Relaxed surfaces of SiO2 (I4/mmm)

Miller indices refer to the conventional cell with roughly a = 14.0 Å, c = 10.1 Å. A slab's termination, or an adsorbate's site, needn't be the most stable one. Unless it was free, the lattice is the bulk crystal's, which may come from another functional.

A (110) slab (128 O and 64 Si atoms), relaxed in r2SCAN:
192
Lattice="11.0661 0 0 2.1394 17.7609 0 0 0 33.495" pbc="T T F"
O 5.369 2.692 7.716
O 1.259 6.188 7.71
O 11.973 11.573 7.716
O 7.861 15.068 7.711
O 5.542 -0.002 8.61
O 3.312 4.439 8.609
O 1.079 8.879 8.608
O 9.914 13.319 8.609
Si 5.781 1.577 8.89
Si 4.721 3.687 8.89
Si 1.903 5.19 8.885
Si 11.908 7.3 8.884
Si 1.318 10.458 8.889
Si 11.323 12.568 8.89
Si 8.505 14.07 8.885
Si 7.444 16.18 8.885
O 7.336 1.722 9.321
O 0.855 4.03 9.311
O 5.766 4.848 9.321
O 10.351 7.15 9.31
O 2.873 10.602 9.32
O 7.457 12.909 9.31
O 12.368 13.729 9.322
O 5.888 16.03 9.311
O 4.785 2.398 9.958
O 9.698 2.74 10.036
O 7.991 6.137 10.039
O 1.835 6.478 9.955
O 11.388 11.279 9.958
O 5.236 11.618 10.038
O 3.527 15.018 10.04
O 8.437 15.357 9.956
Si 8.189 2.389 10.527
Si 10.882 3.743 10.521
Si 6.808 5.134 10.529
Si 9.503 6.488 10.522
Si 3.725 11.268 10.527
Si 6.419 12.623 10.521
Si 2.345 14.014 10.529
Si 5.039 15.368 10.523
O 7.465 3.745 11.026
O 10.226 5.132 11.021
O 3.003 12.624 11.024
O 5.762 14.011 11.02
O 8.222 1.342 11.747
O 0.643 3.094 11.738
O 5.987 5.783 11.749
O 9.478 7.539 11.739
O 3.755 10.221 11.747
O 7.248 11.976 11.738
O 5.015 16.417 11.741
O 12.591 14.662 11.751
O 1.591 0.791 12.532
O 5.05 8.093 12.537
O 8.189 9.67 12.532
O 11.649 16.97 12.537
Si 9.016 0.682 12.98
Si 0.704 2.066 12.974
Si 5.934 6.816 12.981
Si 8.687 8.199 12.975
Si 4.553 9.564 12.98
Si 7.305 10.948 12.974
Si 12.536 15.696 12.982
Si 4.224 17.08 12.975
O 10.281 1.599 13.379
O 7.426 7.279 13.378
O 5.814 10.486 13.377
O 2.961 16.163 13.379
O 8.059 0.591 14.266
O 1.352 2.786 14.255
O 5.288 6.105 14.268
O 9.65 8.293 14.256
O 3.596 9.471 14.267
O 7.955 11.665 14.256
O 11.892 14.985 14.27
O 5.186 17.172 14.258
O 5.551 0.003 14.72
O 3.321 4.443 14.721
O 1.088 8.885 14.721
O 9.923 13.324 14.718
O 3.728 1.867 14.974
O 2.907 7.017 14.98
O 10.331 10.749 14.974
O 9.511 15.898 14.981
Si 4.035 0.293 15.168
Si 2.648 3.053 15.167
Si 3.989 5.833 15.174
Si 2.602 8.592 15.173
Si 10.638 9.174 15.168
Si 9.251 11.935 15.167
Si 10.592 14.712 15.174
Si 9.205 17.472 15.173
O 7.281 0.134 16.717
O 2.176 3.128 16.71
O 4.455 5.755 16.718
O 10.416 8.751 16.71
O 2.818 9.013 16.717
O 8.78 12.013 16.709
O 11.057 14.631 16.718
O 5.954 17.632 16.711
Si 4.03 0.292 18.255
Si 2.642 3.052 18.254
Si 3.983 5.831 18.26
Si 2.596 8.591 18.26
Si 10.632 9.173 18.254
Si 9.245 11.933 18.254
Si 10.585 14.711 18.261
Si 9.199 17.471 18.259
O 3.721 1.866 18.449
O 10.325 10.748 18.447
O 2.902 7.016 18.453
O 9.505 15.897 18.451
O 5.544 0.002 18.707
O 3.311 4.441 18.706
O 1.08 8.882 18.706
O 9.913 13.322 18.71
O 8.049 0.59 19.17
O 1.342 2.782 19.159
O 5.279 6.099 19.172
O 9.639 8.293 19.161
O 3.585 9.471 19.17
O 7.944 11.66 19.158
O 11.882 14.981 19.171
O 5.177 17.171 19.161
O 10.274 1.6 20.049
O 7.417 7.285 20.049
O 5.809 10.482 20.05
O 2.954 16.165 20.049
Si 0.699 2.068 20.446
Si 8.681 8.202 20.447
Si 7.301 10.949 20.446
Si 4.219 17.082 20.447
Si 9.011 0.684 20.453
Si 5.928 6.817 20.453
Si 4.547 9.565 20.453
Si 12.531 15.698 20.453
O 1.588 0.795 20.889
O 5.041 8.093 20.897
O 8.188 9.675 20.89
O 11.644 16.972 20.898
O 8.22 1.347 21.687
O 0.643 3.1 21.679
O 5.989 5.789 21.689
O 9.476 7.542 21.68
O 3.756 10.227 21.687
O 7.247 11.982 21.677
O 12.591 14.669 21.688
O 5.013 16.423 21.681
O 7.471 3.752 22.407
O 10.232 5.139 22.403
O 3.008 12.632 22.408
O 5.768 14.02 22.403
Si 8.194 2.396 22.905
Si 10.889 3.75 22.9
Si 6.815 5.141 22.906
Si 9.508 6.495 22.9
Si 3.731 11.276 22.905
Si 6.426 12.63 22.899
Si 2.351 14.022 22.906
Si 5.045 15.376 22.901
O 9.706 2.746 23.39
O 7.999 6.144 23.392
O 5.244 11.626 23.388
O 3.535 15.026 23.391
O 4.796 2.407 23.472
O 1.846 6.486 23.469
O 11.4 11.287 23.472
O 8.448 15.366 23.469
O 7.346 1.733 24.116
O 0.865 4.036 24.107
O 5.776 4.855 24.117
O 10.361 7.162 24.107
O 2.883 10.614 24.117
O 7.468 12.916 24.106
O 12.379 13.736 24.117
O 5.897 16.042 24.108
Si 5.789 1.584 24.543
Si 4.728 3.694 24.543
Si 1.91 5.197 24.538
Si 11.916 7.307 24.538
Si 1.326 10.465 24.543
Si 11.331 12.574 24.542
Si 8.513 14.077 24.538
Si 7.453 16.187 24.538
O 5.551 0.005 24.819
O 3.319 4.445 24.819
O 1.089 8.885 24.819
O 9.922 13.326 24.819
O 5.373 2.696 25.717
O 1.262 6.192 25.712
O 11.976 11.577 25.717
O 7.864 15.072 25.711

A (103) slab (128 O and 64 Si atoms), relaxed in r2SCAN with the first 82 atoms held:
192
Lattice="13.9831 0 0 -6.9915 21.5552 0 0 0 25.9492" pbc="T T F"
O 4.594 9.856 10.621
O 9.389 9.856 10.621
Si 5.444 11.227 10.612
Si 8.539 11.227 10.612
O -5.256 17.494 10.713
O 5.256 17.494 10.713
O 0 3.757 10.762
Si 3.735 1.861 10.896
Si 10.248 1.861 10.896
O 2.398 2.76 10.999
O 11.585 2.76 10.999
O 2.052 5.38 11.03
O 11.931 5.38 11.03
Si 3.257 9.099 11.116
Si 10.727 9.099 11.116
O 3.569 7.522 11.174
O 10.414 7.522 11.174
O 3.422 0.427 11.551
O 10.561 0.427 11.551
Si -3.257 20.406 11.61
Si 3.257 20.406 11.61
O 4.94 2.569 11.696
O 9.043 2.569 11.696
O 4.594 5.189 11.727
O 9.389 5.189 11.727
Si 3.257 6.088 11.829
Si 10.727 6.088 11.829
O 6.992 4.192 11.963
O 5.256 12.01 12.012
O 8.727 12.01 12.012
Si -5.444 18.277 12.114
Si 5.444 18.277 12.114
O -4.594 19.649 12.104
O 4.594 19.649 12.104
Si 5.444 3.959 12.334
Si 8.539 3.959 12.334
O 6.992 18.652 12.34
O -2.818 9.637 12.575
O 2.818 9.637 12.575
O -2.052 20.132 12.642
O 2.052 20.132 12.642
O -4.94 17.321 13.307
O 4.94 17.321 13.307
O 2.818 6.26 13.375
O 11.165 6.26 13.375
Si 5.444 11.939 13.615
Si 8.539 11.939 13.615
O 0 18.801 13.609
O -2.398 17.804 13.845
O 2.398 17.804 13.845
Si -1.547 19.176 13.835
Si 1.547 19.176 13.835
O 5.256 3.888 13.937
O 8.727 3.888 13.937
O 6.992 11.706 13.986
Si 3.257 9.81 14.12
Si 10.727 9.81 14.12
O 4.594 10.709 14.222
O 9.389 10.709 14.222
O 4.94 13.328 14.254
O 9.043 13.328 14.254
Si -3.735 17.047 14.34
Si 3.735 17.047 14.34
O -3.422 15.471 14.398
O 3.422 15.471 14.398
Si 3.257 6.799 14.833
Si 10.727 6.799 14.833
O 3.569 8.375 14.775
O 10.414 8.375 14.775
O -2.052 10.518 14.919
O 2.052 10.518 14.919
O -2.398 13.138 14.951
O 2.398 13.138 14.951
Si -3.735 14.036 15.053
Si 3.735 14.036 15.053
O 0 12.141 15.187
O -1.735 19.959 15.236
O 1.735 19.959 15.236
Si 5.444 4.67 15.338
Si 8.539 4.67 15.338
O 4.594 6.042 15.328
O 9.389 6.042 15.328
O 5.185 1.492 6.847
Si 1.83 17.386 6.934
O 11.163 2.164 7.034
O -0.024 2.731 7.085
O 2.505 1.793 7.274
O 0.096 17.308 7.316
O -3.686 13.83 7.626
Si 1.434 2.801 7.704
O 3.695 13.848 7.652
Si 4.057 1.126 7.792
O 0.769 10.384 7.837
Si -1.339 17.413 7.847
O 3.518 21.062 7.826
Si 12.507 2.61 7.859
O -2.129 18.774 7.901
O 2.113 18.794 7.852
O -3.445 21.106 7.931
O -0.63 9.941 7.976
O -2.194 16.094 8.061
O 2.254 16.196 8.099
Si 10.88 0.999 8.215
Si -3.501 15.218 8.502
Si 3.491 15.283 8.49
O -4.763 16.199 8.513
O 4.856 16.158 8.498
O -4.668 18.847 8.522
O 4.688 18.834 8.526
Si 3.261 19.615 8.574
Si -3.295 19.695 8.624
O 7.002 17.628 8.703
O 12.457 1.235 8.768
O 1.67 3.931 8.781
O 12.342 3.946 8.765
O -2.294 11.881 9.027
Si -3.512 12.934 9.013
Si 3.585 13.014 9.064
Si 5.438 17.53 9.105
Si -5.438 17.552 9.111
O 2.379 11.949 9.194
O 9.874 1.616 9.332
O 4.082 1.692 9.347
Si -1.307 10.64 9.328
Si 1.369 10.727 9.354
O 4.934 12.212 9.443
O 9.114 12.185 9.441
O -3.234 14.334 9.876
O 3.321 14.405 9.909
O -2.082 9.443 10.072
O 2.072 9.454 10.071
O 2.86 19.906 10.123
O 0.005 11.125 10.156
O -2.821 19.822 10.165
Si 1.543 3.98 10.444
Si 12.428 3.982 10.402
O 6.995 10.872 10.353
Si -1.543 11.917 15.506
Si 1.555 11.916 15.547
O 6.988 5.026 15.596
O -0.004 4.773 15.794
O 4.131 17.547 15.826
O -4.17 17.63 15.785
O -2.072 6.443 15.879
O 2.082 6.454 15.877
O 10.662 1.493 16.04
O 3.234 1.563 16.074
O 4.869 3.713 16.508
O 9.049 3.686 16.506
Si -1.369 5.171 16.595
Si 1.307 5.258 16.622
O -4.082 14.206 16.602
O 4.108 14.282 16.618
O 11.604 3.949 16.755
Si -1.553 19.901 16.838
Si 1.553 19.923 16.844
Si 10.398 2.883 16.885
Si 3.512 2.964 16.937
O 2.295 4.017 16.923
O -1.672 11.967 17.169
O 1.641 11.952 17.184
O 1.525 14.663 17.181
O -0.01 19.826 17.246
Si -3.696 17.758 17.325
Si 3.502 0.68 17.448
Si 3.73 17.838 17.376
O -2.322 18.605 17.427
O 2.304 18.618 17.423
O -2.228 21.253 17.437
Si 10.492 0.615 17.459
O 2.136 21.294 17.451
Si 3.102 14.899 17.734
O 4.738 21.257 17.85
O -4.797 21.36 17.891
O 0.63 5.957 17.974
O -3.546 16.346 18.018
O -4.861 18.679 18.048
O -0.769 5.514 18.112
Si 1.476 13.288 18.09
O 3.473 16.391 18.123
O 4.878 18.659 18.098
Si -5.652 20.04 18.101
Si -1.436 13.095 18.247
Si -4.057 14.771 18.157
O 10.288 2.05 18.297
O 3.688 2.068 18.324
O 6.896 20.144 18.631
O -2.508 14.101 18.678
O 0.023 13.167 18.864
O 2.819 13.734 18.916
Si 5.163 20.067 19.014
O 8.796 14.407 19.102

A (103) slab (128 O and 64 Si atoms), relaxed in r2SCAN with the first 92 atoms held:
192
Lattice="13.9831 0 0 -6.9915 21.5552 0 0 0 27.9773" pbc="T T F"
Si 5.444 11.939 11.125
Si 8.539 11.939 11.125
O 0 18.801 11.118
Si -1.547 19.176 11.344
Si 1.547 19.176 11.344
O 5.256 3.888 11.446
O 8.727 3.888 11.446
O -2.398 17.804 11.354
O 2.398 17.804 11.354
O 6.992 11.706 11.495
Si 3.257 9.81 11.629
Si 10.727 9.81 11.629
O 4.594 10.709 11.732
O 9.389 10.709 11.732
O 4.94 13.328 11.763
O 9.043 13.328 11.763
Si -3.735 17.047 11.849
Si 3.735 17.047 11.849
O -3.422 15.471 11.907
O 3.422 15.471 11.907
Si 3.257 6.799 12.342
Si 10.727 6.799 12.342
O 3.569 8.375 12.284
O 10.414 8.375 12.284
O -2.052 10.518 12.429
O 2.052 10.518 12.429
O -2.398 13.138 12.46
O 2.398 13.138 12.46
Si -3.735 14.036 12.562
Si 3.735 14.036 12.562
O 0 12.141 12.696
O -1.735 19.959 12.745
O 1.735 19.959 12.745
Si 5.444 4.67 12.847
Si 8.539 4.67 12.847
O 4.594 6.042 12.837
O 9.389 6.042 12.837
O 6.992 5.045 13.073
Si -1.547 11.907 13.067
Si 1.547 11.907 13.067
O -4.174 17.586 13.307
O 4.174 17.586 13.307
O -2.052 6.525 13.375
O 2.052 6.525 13.375
O 4.94 3.715 14.04
O 9.043 3.715 14.04
O -4.174 14.209 14.108
O 4.174 14.209 14.108
O 0 5.195 14.342
Si -1.547 19.888 14.348
Si 1.547 19.888 14.348
O 2.398 4.198 14.578
O 11.585 4.198 14.578
Si -1.547 5.57 14.568
Si 1.547 5.57 14.568
O -1.735 11.837 14.67
O 1.735 11.837 14.67
O 0 19.654 14.719
Si -3.735 17.759 14.853
Si 3.735 17.759 14.853
O -2.398 18.658 14.955
O 2.398 18.658 14.955
O -2.052 21.277 14.986
O 2.052 21.277 14.986
O 3.422 1.865 15.131
O 10.561 1.865 15.131
Si 3.735 3.441 15.073
Si 10.248 3.441 15.073
O -3.422 16.324 15.508
O 3.422 16.324 15.508
Si -3.735 14.748 15.566
Si 3.735 14.748 15.566
O -4.94 18.467 15.652
O 4.94 18.467 15.652
O -4.594 21.087 15.683
O 4.594 21.087 15.683
Si 3.735 0.43 15.786
Si 10.248 0.43 15.786
O 6.992 20.09 15.92
O -1.735 6.353 15.969
O 1.735 6.353 15.969
Si -1.547 12.619 16.071
Si 1.547 12.619 16.071
O -2.398 13.991 16.061
O 2.398 13.991 16.061
O 0 12.994 16.297
Si -5.444 19.856 16.29
Si 5.444 19.856 16.29
O 4.174 3.98 16.531
O 9.809 3.98 16.531
O 4.94 14.474 16.598
O 9.043 14.474 16.598
O 5.185 12.314 6.795
O -1.706 9.247 7.636
O 2.605 2.684 7.652
O 4.575 9.893 7.941
O 7 10.616 7.942
O 9.588 9.811 7.975
Si 5.471 11.395 7.962
O 10.419 0.203 8.449
O 0.116 3.633 8.39
Si 8.466 10.772 8.43
O 2.127 5.254 8.545
O 3.534 7.47 8.532
Si -2.924 9.066 8.528
Si 1.745 3.689 8.608
O 11.926 5.217 8.648
Si 12.581 3.812 8.681
O 10.457 7.494 8.651
Si 3.655 9.015 8.8
Si 3.33 2.017 9.024
O 11.786 2.507 8.96
O 3.271 0.458 9.185
O 4.831 2.586 9.207
O 9.367 5.164 9.21
Si -3.454 20.364 9.22
Si 10.458 1.573 9.342
O 9.198 2.548 9.252
O 4.698 5.24 9.252
Si 3.309 6.039 9.329
O 6.987 18.319 9.268
O 7.011 4.025 9.428
Si 10.665 6.113 9.362
O 5.289 11.868 9.52
O 8.739 11.917 9.486
Si 5.461 3.924 9.851
Si 8.557 3.919 9.853
Si 3.551 20.859 9.862
O 2.274 2.943 9.97
O 2.868 9.568 10.039
O -4.8 19.848 10.034
O 4.827 19.902 9.959
O -2.893 9.605 10.08
O 2.162 20.12 10.17
O -2.131 20.153 10.186
Si -5.817 18.658 10.398
Si 5.821 18.679 10.382
O 10.7 0.738 10.726
O 2.848 6.326 10.834
O -4.966 17.359 10.836
O 4.929 17.413 10.812
O 11.158 6.199 10.887
O 6.981 19.114 11.48
O 9.273 11.787 16.294
O 3.625 9.45 16.617
O 2.077 11.62 17.219
O -2.157 11.679 17.231
O 4.685 11.902 17.219
Si 8.597 13.019 17.207
O 9.879 0.605 17.328
O 7.018 13.009 17.336
O 4.134 0.685 17.36
O 6.955 6.137 17.389
Si 3.493 10.878 17.494
Si 1.519 6.342 17.582
Si -1.619 6.386 17.594
Si 10.261 11.372 17.584
Si 5.442 13.31 17.667
O -5.292 19.929 17.886
O 5.262 19.872 17.921
O -0.032 6.276 17.965
Si 3.572 8.596 18.033
Si 10.245 4.184 18.092
Si 3.716 4.301 18.056
O 2.262 4.979 18.11
O -2.239 7.759 18.106
O 10.164 9.872 18.081
O 11.601 5.074 18.163
O 9.139 7.512 18.2
O 2.273 7.631 18.173
O 4.885 7.698 18.303
Si 8.162 6.306 18.549
O 9.523 12.546 18.5
Si 3.354 1.307 18.583
Si 5.826 6.422 18.559
O 10.536 2.745 18.73
O 3.545 2.836 18.834
O 9.007 4.95 18.794
O 4.846 5.136 18.795
Si 10.389 8.419 18.79
Si 9.986 1.204 18.863
O 3.477 9.99 18.901
Si 5.548 20.979 19.018
O 5.145 13.721 19.155
O 11.447 0.439 19.406
O 2.341 0.457 19.366
Si -5.396 20.439 19.447
O 6.997 21.048 19.565
O 6.989 6.572 19.704
O 8.77 0.913 19.76
O 10.458 8.431 20.359
O -4.894 19.576 20.586

A (103) slab (128 O and 64 Si atoms), relaxed in r2SCAN with the first 92 atoms held:
192
Lattice="13.9831 0 0 -6.9915 21.5552 0 0 0 27.9773" pbc="T T F"
Si 5.444 11.939 11.125
Si 8.539 11.939 11.125
O 0 18.801 11.118
Si -1.547 19.176 11.344
Si 1.547 19.176 11.344
O 5.256 3.888 11.446
O 8.727 3.888 11.446
O -2.398 17.804 11.354
O 2.398 17.804 11.354
O 6.992 11.706 11.495
Si 3.257 9.81 11.629
Si 10.727 9.81 11.629
O 4.594 10.709 11.732
O 9.389 10.709 11.732
O 4.94 13.328 11.763
O 9.043 13.328 11.763
Si -3.735 17.047 11.849
Si 3.735 17.047 11.849
O -3.422 15.471 11.907
O 3.422 15.471 11.907
Si 3.257 6.799 12.342
Si 10.727 6.799 12.342
O 3.569 8.375 12.284
O 10.414 8.375 12.284
O -2.052 10.518 12.429
O 2.052 10.518 12.429
O -2.398 13.138 12.46
O 2.398 13.138 12.46
Si -3.735 14.036 12.562
Si 3.735 14.036 12.562
O 0 12.141 12.696
O -1.735 19.959 12.745
O 1.735 19.959 12.745
Si 5.444 4.67 12.847
Si 8.539 4.67 12.847
O 4.594 6.042 12.837
O 9.389 6.042 12.837
O 6.992 5.045 13.073
Si -1.547 11.907 13.067
Si 1.547 11.907 13.067
O -4.174 17.586 13.307
O 4.174 17.586 13.307
O -2.052 6.525 13.375
O 2.052 6.525 13.375
O 4.94 3.715 14.04
O 9.043 3.715 14.04
O -4.174 14.209 14.108
O 4.174 14.209 14.108
O 0 5.195 14.342
Si -1.547 19.888 14.348
Si 1.547 19.888 14.348
O 2.398 4.198 14.578
O 11.585 4.198 14.578
Si -1.547 5.57 14.568
Si 1.547 5.57 14.568
O -1.735 11.837 14.67
O 1.735 11.837 14.67
O 0 19.654 14.719
Si -3.735 17.759 14.853
Si 3.735 17.759 14.853
O -2.398 18.658 14.955
O 2.398 18.658 14.955
O -2.052 21.277 14.986
O 2.052 21.277 14.986
O 3.422 1.865 15.131
O 10.561 1.865 15.131
Si 3.735 3.441 15.073
Si 10.248 3.441 15.073
O -3.422 16.324 15.508
O 3.422 16.324 15.508
Si -3.735 14.748 15.566
Si 3.735 14.748 15.566
O -4.94 18.467 15.652
O 4.94 18.467 15.652
O -4.594 21.087 15.683
O 4.594 21.087 15.683
Si 3.735 0.43 15.786
Si 10.248 0.43 15.786
O 6.992 20.09 15.92
O -1.735 6.353 15.969
O 1.735 6.353 15.969
Si -1.547 12.619 16.071
Si 1.547 12.619 16.071
O -2.398 13.991 16.061
O 2.398 13.991 16.061
O 0 12.994 16.297
Si -5.444 19.856 16.29
Si 5.444 19.856 16.29
O 4.174 3.98 16.531
O 9.809 3.98 16.531
O 4.94 14.474 16.598
O 9.043 14.474 16.598
O 11.405 2.641 7.728
O 4.194 10.08 7.76
O 7.001 10.584 7.828
O 9.635 9.83 7.877
O -5.161 17.955 8.205
O 3.655 0.197 8.419
O -0.1 3.609 8.426
Si 8.491 10.721 8.395
O 3.485 7.438 8.533
Si -2.786 9.051 8.495
O 2.095 5.17 8.641
O 11.897 5.24 8.607
Si 5.557 10.515 8.596
Si 12.244 3.684 8.675
Si 1.42 3.759 8.673
O 10.466 7.513 8.668
O 2.246 2.477 8.92
Si 3.889 8.951 8.945
O 4.452 19.281 8.891
Si 10.718 1.962 9.106
O 4.815 2.579 9.213
O 4.681 5.187 9.227
O 9.355 5.17 9.227
O 10.833 0.389 9.255
Si 3.591 1.551 9.308
O 9.202 2.494 9.293
Si 3.337 6.049 9.34
Si 10.691 6.096 9.343
O 7.023 3.989 9.43
O 5.452 9.122 9.501
O 5.358 11.847 9.483
O 8.663 11.865 9.472
Si -5.439 18.421 9.655
Si 5.484 3.905 9.849
Si 8.587 3.893 9.846
Si 3.728 20.421 9.834
Si -3.475 20.841 9.841
O 11.762 2.899 10.04
O 6.971 18.805 10.001
O -4.708 19.894 10.04
O 2.866 9.51 10.064
O -2.906 9.636 10.068
Si 5.411 18.801 10.189
O -2.055 20.158 10.162
O 2.166 20.152 10.184
O 3.368 0.751 10.7
O -4.943 17.392 10.846
O 4.926 17.377 10.803
O 11.151 6.224 10.891
O 2.851 6.254 10.855
O 4.755 20.077 11.08
O 4.758 11.773 16.307
O 10.414 9.45 16.599
O 9.258 11.861 17.072
O -2.073 11.629 17.233
O 2.18 11.639 17.214
Si 5.416 13.045 17.216
O 9.792 0.691 17.296
O 4.124 0.711 17.364
O 4.797 7.351 17.371
Si -3.507 10.924 17.448
O 6.98 13.026 17.391
Si -1.538 6.325 17.573
Si 1.57 6.38 17.57
Si 3.748 11.4 17.563
Si 8.584 13.295 17.659
O 5.227 19.792 17.872
O -5.219 19.904 17.88
O 0.021 6.264 17.98
Si 10.562 8.667 18.016
Si 10.343 4.093 18.055
Si 3.732 4.255 18.06
O 2.234 7.757 18.112
O 3.872 9.866 18.112
O 2.362 5.087 18.164
O 11.642 5.057 18.163
O -2.167 7.684 18.187
O 9.233 7.709 18.341
Si 3.75 8.298 18.299
O 4.465 12.54 18.505
Si 3.282 1.286 18.567
Si 8.448 6.423 18.704
O 10.572 2.73 18.771
O 3.507 2.827 18.83
O 4.925 5.048 18.811
O 9.088 5.012 18.759
Si 5.312 6.611 18.752
Si 10.103 1.099 18.861
O 10.519 10.04 18.883
O 6.932 6.637 18.993
O 9.005 13.513 19.143
O 11.492 0.362 19.259
O 2.225 0.499 19.337
Si 5.337 20.515 19.342
Si -5.537 20.453 19.396
O 6.915 20.951 19.464
O 4.446 7.644 19.679
O 8.846 0.977 19.779
O 4.845 19.576 20.513
O -4.871 19.67 20.551

A (001) slab (96 O and 48 Si atoms), relaxed in r2SCAN with the first 56 atoms held:
144
Lattice="13.9831 0 0 0 13.9831 0 0 0 28.6285" pbc="T T F"
O 5.256 2.818 11.829
O 8.727 2.818 11.829
O 2.818 5.256 11.829
O 11.165 5.256 11.829
O 2.818 8.727 11.829
O 11.165 8.727 11.829
O 5.256 11.165 11.829
O 8.727 11.165 11.829
Si 5.444 3.257 13.373
Si 8.539 3.257 13.373
Si 3.257 5.444 13.373
Si 10.727 5.444 13.373
Si 3.257 8.539 13.373
Si 10.727 8.539 13.373
Si 5.444 10.727 13.373
Si 8.539 10.727 13.373
O 6.992 3.569 13.68
O 4.594 4.594 13.68
O 9.389 4.594 13.68
O 3.569 6.992 13.68
O 10.414 6.992 13.68
O 4.594 9.389 13.68
O 9.389 9.389 13.68
O 6.992 10.414 13.68
O 4.94 2.052 14.314
O 9.043 2.052 14.314
O 2.052 4.94 14.314
O 11.931 4.94 14.314
O 2.052 9.043 14.314
O 11.931 9.043 14.314
O 4.94 11.931 14.314
O 9.043 11.931 14.314
O 3.422 0 14.949
O 10.561 0 14.949
O 2.398 2.398 14.948
O 11.585 2.398 14.948
O 0 3.422 14.949
O 0 10.561 14.949
O 2.398 11.585 14.948
O 11.585 11.585 14.948
Si 3.735 1.547 15.255
Si 10.248 1.547 15.255
Si 1.547 3.735 15.255
Si 12.436 3.735 15.255
Si 1.547 10.248 15.255
Si 12.436 10.248 15.255
Si 3.735 12.436 15.255
Si 10.248 12.436 15.255
O 4.174 1.735 16.799
O 9.809 1.735 16.799
O 1.735 4.174 16.799
O 12.248 4.174 16.799
O 1.735 9.809 16.799
O 12.248 9.809 16.799
O 4.174 12.248 16.799
O 9.809 12.248 16.799
O 0.038 3.593 8.079
O 3.499 13.973 8.129
Si 10.45 1.74 8.351
O 10.584 0.044 8.579
O 11.85 2.224 9.086
Si 10.608 12.584 9.128
O 2.099 2.103 9.15
Si 12.832 3.494 9.236
O 11.965 11.798 9.177
O 2.052 11.895 9.226
Si 3.413 1.182 9.29
Si 1.189 3.432 9.262
Si 12.94 10.44 9.312
Si 3.388 12.817 9.311
O 4.722 2.116 9.384
O 9.209 2.087 9.37
O 2.138 4.726 9.375
O 11.924 4.823 9.369
O 11.892 9.215 9.386
O 2.12 9.264 9.392
Si 1.159 10.557 9.367
O 9.252 11.839 9.39
O 4.684 11.855 9.388
O 6.99 3.416 9.901
O 3.402 6.988 9.888
O 10.544 6.986 9.898
O 6.977 10.59 9.884
O 4.695 4.69 10.034
O 9.335 4.652 10.004
O 4.69 9.286 10.031
O 9.312 9.298 10.015
Si 5.431 3.266 10.294
Si 8.555 3.252 10.286
Si 3.273 5.425 10.294
Si 10.732 5.423 10.289
Si 3.27 8.54 10.297
Si 10.725 8.527 10.299
Si 5.402 10.718 10.293
Si 8.52 10.667 10.318
O 0.002 3.316 10.414
O 3.297 0.012 10.469
O 0.01 10.628 10.584
O 9.239 4.743 18.311
O 9.24 9.24 18.31
Si 3.742 1.569 18.361
Si 10.237 1.565 18.359
Si 1.562 3.735 18.358
Si 12.417 3.741 18.357
Si 1.562 10.249 18.358
Si 12.417 10.242 18.358
Si 3.742 12.415 18.362
Si 10.237 12.42 18.361
O 2.326 2.325 18.59
O 11.64 2.339 18.603
O 11.64 11.644 18.602
O 2.325 11.659 18.589
O 3.565 0 18.696
O 10.417 0 18.705
O 13.977 3.547 18.695
O 13.977 10.436 18.694
O 4.905 2.237 19.235
O 9.052 2.212 19.246
O 2.202 4.912 19.236
O 11.771 4.936 19.24
O 11.77 9.048 19.24
O 2.203 9.072 19.236
O 4.905 11.745 19.235
O 9.052 11.771 19.246
Si 8.571 3.745 19.477
Si 10.235 5.399 19.476
Si 10.234 8.584 19.476
Si 8.571 10.238 19.477
O 6.983 3.808 19.579
O 10.175 6.991 19.633
O 6.983 10.175 19.576
Si 5.564 3.338 20.237
O 4.614 4.66 20.246
O 4.614 9.323 20.246
Si 5.564 10.644 20.236
O 3.417 6.992 20.253
Si 3.178 5.4 20.447
Si 3.178 8.583 20.448
O 9.457 4.526 20.644
O 9.457 9.456 20.643
O 5.769 2.759 21.707
O 5.771 11.225 21.706
O 2.549 5.055 21.871
O 2.55 8.928 21.871
